Relaxed crystal structures

Rb2NaAlF6 (Fm-3m), relaxed in r2SCAN:
{"group": "Fm-3m", "cell": {"a": 8.272}, "sites": [["Rb", "8c", 0.25, 0.25, 0.25], ["Na", "4a", 0, 0, 0], ["Al", "4b", 0.5, 0.5, 0.5], ["F", "24e", 0.2795, 0, 0]]}

Cs2NaLaF6 (Fm-3m), relaxed in r2SCAN:
{"group": "Fm-3m", "cell": {"a": 9.251}, "sites": [["Cs", "8c", 0.25, 0.25, 0.25], ["Na", "4a", 0, 0, 0], ["La", "4b", 0.5, 0.5, 0.5], ["F", "24e", 0.2494, 0, 0]]}

K2NaYF6 (P21/c), relaxed in r2SCAN:
{"group": "P2_1/n", "cell": {"a": 6.089, "b": 6.203, "c": 8.643, "beta": 90.52}, "sites": [["Y", "2a", 0, 0, 0], ["Na", "2d", 0, 0, 0.5], ["K", "4e", 0.5117, 0.9569, 0.2487], ["F", "4e", 0.0819, 0.0275, 0.2435], ["F", "4e", 0.7156, 0.2021, 0.0406], ["F", "4e", 0.2005, 0.2818, 0.9545]]}

CsNaSn2F6 (P63mc), relaxed in r2SCAN:
{"group": "P6_3mc", "cell": {"a": 6.211, "c": 14.349}, "sites": [["Cs", "2b", "1/3", "2/3", 0], ["Na", "2b", "1/3", "2/3", 0.4068], ["Sn", "2a", 0, 0, 0.0945], ["Sn", "2b", "1/3", "2/3", 0.742], ["F", "6c", 0.1544, 0.8456, 0.5138], ["F", "6c", 0.4847, 0.5153, 0.8257]]}

KNaBe2F6 (C2/c), relaxed in r2SCAN:
{"group": "C2/c", "cell": {"a": 9.88, "b": 9.85, "c": 5.099, "beta": 99.92}, "sites": [["Na", "4e", 0, 0.8976, 0.25], ["K", "4e", 0, 0.3106, 0.25], ["Be", "8f", 0.2823, 0.0842, 0.2142], ["F", "8f", 0.1271, 0.081, 0.1632], ["F", "8f", 0.3506, 0.2206, 0.266], ["F", "8f", 0.3378, 0.0107, -0.0289]]}

KNaBe2F6 (P21), relaxed in r2SCAN:
{"group": "P2_1", "cell": {"a": 4.41, "b": 11.969, "c": 5.423, "beta": 98.04}, "sites": [["K", "2a", 0.9587, 0.607, 0.8246], ["Na", "2a", 0.583, 0.9453, 0.6661], ["Be", "2a", 0.4514, 0.6848, 0.3292], ["Be", "2a", 0.9366, 0.843, 0.2825], ["F", "2a", 0.6892, 0.7801, 0.4256], ["F", "2a", 0.1529, 0.7478, 0.2109], ["F", "2a", 0.3948, 0.614, 0.55], ["F", "2a", 0.5517, 0.6104, 0.1313], ["F", "2a", 0.0969, 0.9228, 0.4769], ["F", "2a", 0.7889, 0.8996, 0.0485]]}

CsNaBe2F6 (P21), relaxed in r2SCAN:
{"group": "P2_1", "cell": {"a": 4.712, "b": 11.737, "c": 5.727, "beta": 97.59}, "sites": [["Cs", "2a", 0.9619, 0.61, 0.8204], ["Na", "2a", 0.5432, 0.9232, 0.6981], ["Be", "2a", 0.4215, 0.6657, 0.3461], ["Be", "2a", 0.9027, 0.8218, 0.3173], ["F", "2a", 0.6276, 0.7704, 0.4284], ["F", "2a", 0.1083, 0.7163, 0.2954], ["F", "2a", 0.4244, 0.5779, 0.54], ["F", "2a", 0.507, 0.6066, 0.132], ["F", "2a", 0.0512, 0.8991, 0.5091], ["F", "2a", 0.803, 0.8692, 0.0739]]}

Cs2Na(BF4)F2 (Amm2), relaxed in r2SCAN:
{"group": "Amm2", "cell": {"a": 8.051, "b": 6.475, "c": 6.636}, "sites": [["Na", "2a", 0, 0, 0], ["Cs", "4c", 0.2355, 0, 0.5071], ["B", "2b", 0.5, 0, 0.0674], ["F", "4d", 0, 0.2481, 0.2517], ["F", "4c", 0.3551, 0, 0.9504], ["F", "4e", 0.5, 0.1767, 0.1902]]}

Cs2Na(BF4)F2 (Pc), relaxed in r2SCAN:
{"group": "Pc", "cell": {"a": 4.63, "b": 8.078, "c": 9.265, "beta": 91.37}, "sites": [["Na", "2a", 0, 0.9768, 0], ["Cs", "2a", 0.4906, 0.2367, 0.2454], ["Cs", "2a", 0.4951, 0.767, 0.2617], ["B", "2a", 0.9318, 0.5125, 0.0335], ["F", "2a", 0.5003, -0.011, 0.0018], ["F", "2a", 0.9965, 0.0018, 0.2498], ["F", "2a", 0.0447, 0.66, -0.0229], ["F", "2a", 0.0535, 0.3715, 0.9726], ["F", "2a", 0.6321, 0.5107, 0.0066], ["F", "2a", 0.9861, 0.5097, 0.1833]]}

CsNaBe2F6 (I4/mmm), relaxed in r2SCAN:
{"group": "I4/mmm", "cell": {"a": 7.409, "c": 11.385}, "sites": [["Cs", "4d", 0, 0.5, 0.25], ["Na", "4e", 0, 0, 0.3607], ["Be", "8h", 0.2117, 0.2117, 0], ["F", "8i", 0.2437, 0, 0], ["F", "16m", 0.2085, 0.2085, 0.3884]]}

RbNaBe2F6 (I4/mmm), relaxed in r2SCAN:
{"group": "I4/mmm", "cell": {"a": 7.324, "c": 10.762}, "sites": [["Rb", "4d", 0, 0.5, 0.25], ["Na", "4e", 0, 0, 0.3443], ["Be", "8h", 0.2137, 0.2137, 0], ["F", "8i", 0.2469, 0, 0], ["F", "16m", 0.208, 0.208, 0.3811]]}

RbNaBe2F6 (Immm), relaxed in r2SCAN:
{"group": "Immm", "cell": {"a": 7.273, "b": 7.353, "c": 10.78}, "sites": [["Rb", "4i", 0, 0, 0.2484], ["Na", "4j", 0.5, 0, 0.3446], ["Be", "8n", 0.2831, 0.2096, 0], ["F", "4e", 0.231, 0, 0], ["F", "4h", 0, 0.2773, 0.5], ["F", "16o", 0.2105, 0.2935, 0.1187]]}

KNaBe2F6 (C2/m), relaxed in r2SCAN:
{"group": "C2/m", "cell": {"a": 10.909, "b": 7.055, "c": 7.505, "beta": 110.33}, "sites": [["K", "4i", 0.2199, 0, 0.1227], ["Na", "4i", 0.1981, 0, 0.5907], ["Be", "8j", 0.0013, 0.2772, 0.7949], ["F", "4g", 0, 0.2141, 0], ["F", "4i", 0.4866, 0, 0.1946], ["F", "8j", 0.126, 0.1988, 0.7779], ["F", "8j", 0.1285, 0.2203, 0.349]]}

RbNaBe2F6 (C2/m), relaxed in r2SCAN:
{"group": "C2/m", "cell": {"a": 11.355, "b": 7.167, "c": 7.51, "beta": 110.07}, "sites": [["Rb", "4i", 0.2248, 0, 0.1182], ["Na", "4i", 0.1824, 0, 0.5801], ["Be", "8j", -0.0054, 0.2808, 0.7899], ["F", "4g", 0, 0.2229, 0], ["F", "4i", 0.4922, 0, 0.2029], ["F", "8j", 0.1101, 0.1982, 0.7619], ["F", "8j", 0.1321, 0.2241, 0.3469]]}

RbNaBe2F6 (P-1), relaxed in r2SCAN:
{"group": "P-1", "cell": {"a": 6.68, "b": 7.173, "c": 7.511, "alpha": 89.75, "beta": 107.22, "gamma": 121.66}, "sites": [["Rb", "2i", 0.4492, 0.2262, 0.1189], ["Na", "2i", 0.3638, 0.1723, 0.5802], ["Be", "2i", 0.9871, 0.2778, 0.7886], ["Be", "2i", 0.992, 0.7183, 0.7913], ["F", "2i", -0.0014, 0.223, -0.0017], ["F", "2i", 0.9839, 0.4891, 0.2036], ["F", "2i", 0.2159, 0.306, 0.7588], ["F", "2i", 0.225, 0.9141, 0.7664], ["F", "2i", 0.2578, 0.3424, 0.347], ["F", "2i", 0.2689, 0.8999, 0.3475]]}

RbNaBe2F6 (P21), relaxed in r2SCAN:
{"group": "P2_1", "cell": {"a": 4.602, "b": 11.785, "c": 5.497, "beta": 97.79}, "sites": [["Rb", "2a", 0.9657, 0.608, 0.8207], ["Na", "2a", 0.5464, 0.9327, 0.6909], ["Be", "2a", 0.4325, 0.6742, 0.3411], ["Be", "2a", 0.9133, 0.8314, 0.3061], ["F", "2a", 0.6439, 0.7775, 0.4295], ["F", "2a", 0.1173, 0.7268, 0.2705], ["F", "2a", 0.4242, 0.5911, 0.5499], ["F", "2a", 0.5208, 0.6117, 0.1229], ["F", "2a", 0.0674, 0.9104, 0.5006], ["F", "2a", 0.8028, 0.8824, 0.0586]]}

RbNaBe2F6 (P21), relaxed in PBEsol:
{"group": "P2_1", "cell": {"a": 4.556, "b": 12.078, "c": 5.566, "beta": 98.53}, "sites": [["Rb", "2a", 0.962, 0.608, 0.8193], ["Na", "2a", 0.5636, 0.941, 0.678], ["Be", "2a", 0.444, 0.6821, 0.3275], ["Be", "2a", 0.9275, 0.8384, 0.2891], ["F", "2a", 0.6745, 0.7783, 0.4194], ["F", "2a", 0.1418, 0.7425, 0.2302], ["F", "2a", 0.4062, 0.6067, 0.5397], ["F", "2a", 0.5345, 0.612, 0.125], ["F", "2a", 0.0846, 0.9158, 0.4839], ["F", "2a", 0.7939, 0.893, 0.0529]]}

RbNaBe2F6 (C2/c), relaxed in PBEsol:
{"group": "C2/c", "cell": {"a": 10.043, "b": 10.213, "c": 5.173, "beta": 99.32}, "sites": [["Na", "4e", 0, 0.8963, 0.25], ["Rb", "4e", 0, 0.3107, 0.25], ["Be", "8f", 0.2792, 0.0814, 0.203], ["F", "8f", 0.126, 0.0772, 0.1549], ["F", "8f", 0.3487, 0.2129, 0.2465], ["F", "8f", 0.3321, 0.0072, 0.9622]]}
